Relaxed crystal structures

AgInTe2 (Ibam), relaxed in r2SCAN+rVV10:
{"group": "Ibam", "cell": {"a": 7.482, "b": 9.339, "c": 7.136}, "sites": [["In", "4a", 0, 0, 0.25], ["Ag", "4d", 0.5, 0, 0], ["Te", "8j", 0.2072, 0.1652, 0]]}

AgAuIn2Te4 (Pbam), relaxed in r2SCAN+rVV10:
{"group": "Pbam", "cell": {"a": 7.355, "b": 9.564, "c": 7.114}, "sites": [["In", "4e", 0, 0, 0.251], ["Au", "2c", 0, 0.5, 0], ["Ag", "2d", 0, 0.5, 0.5], ["Te", "4g", 0.215, 0.1607, 0], ["Te", "4h", 0.7938, 0.165, 0.5]]}

CuAuIn2Te4 (P-42m), relaxed in r2SCAN+rVV10:
{"group": "P-42m", "cell": {"a": 6.234, "c": 12.998}, "sites": [["In", "4m", 0, 0.5, 0.2622], ["Au", "2g", 0, 0, 0.1098], ["Cu", "1c", 0, 0, 0.5], ["Cu", "1b", 0.5, 0.5, 0.5], ["Te", "4n", 0.2909, 0.2909, 0.1272], ["Te", "4n", 0.2482, 0.2482, 0.6023]]}

AuInTe2 (Ibam), relaxed in PBEsol:
{"group": "Ibam", "cell": {"a": 7.179, "b": 9.535, "c": 7.078}, "sites": [["In", "4a", 0, 0, 0.25], ["Au", "4d", 0.5, 0, 0], ["Te", "8j", 0.2146, 0.1664, 0]]}

AuInTeSe (Pbam), relaxed in PBEsol:
{"group": "Pbam", "cell": {"a": 6.931, "b": 9.503, "c": 6.922}, "sites": [["In", "4e", 0, 0, 0.2555], ["Au", "2c", 0, 0.5, 0], ["Au", "2d", 0, 0.5, 0.5], ["Te", "4g", 0.21, 0.1723, 0], ["Se", "4h", 0.7864, 0.1464, 0.5]]}

AuInTe2 (Pna21), relaxed in r2SCAN+rVV10:
{"group": "Pna2_1", "cell": {"a": 7.8, "b": 9.016, "c": 7.444}, "sites": [["In", "4a", 0.0825, 0.126, 0], ["Au", "4a", 0.1027, 0.6268, 0.0146], ["Te", "4a", 0.0762, 0.1349, 0.3797], ["Te", "4a", 0.0764, 0.6135, 0.3758]]}
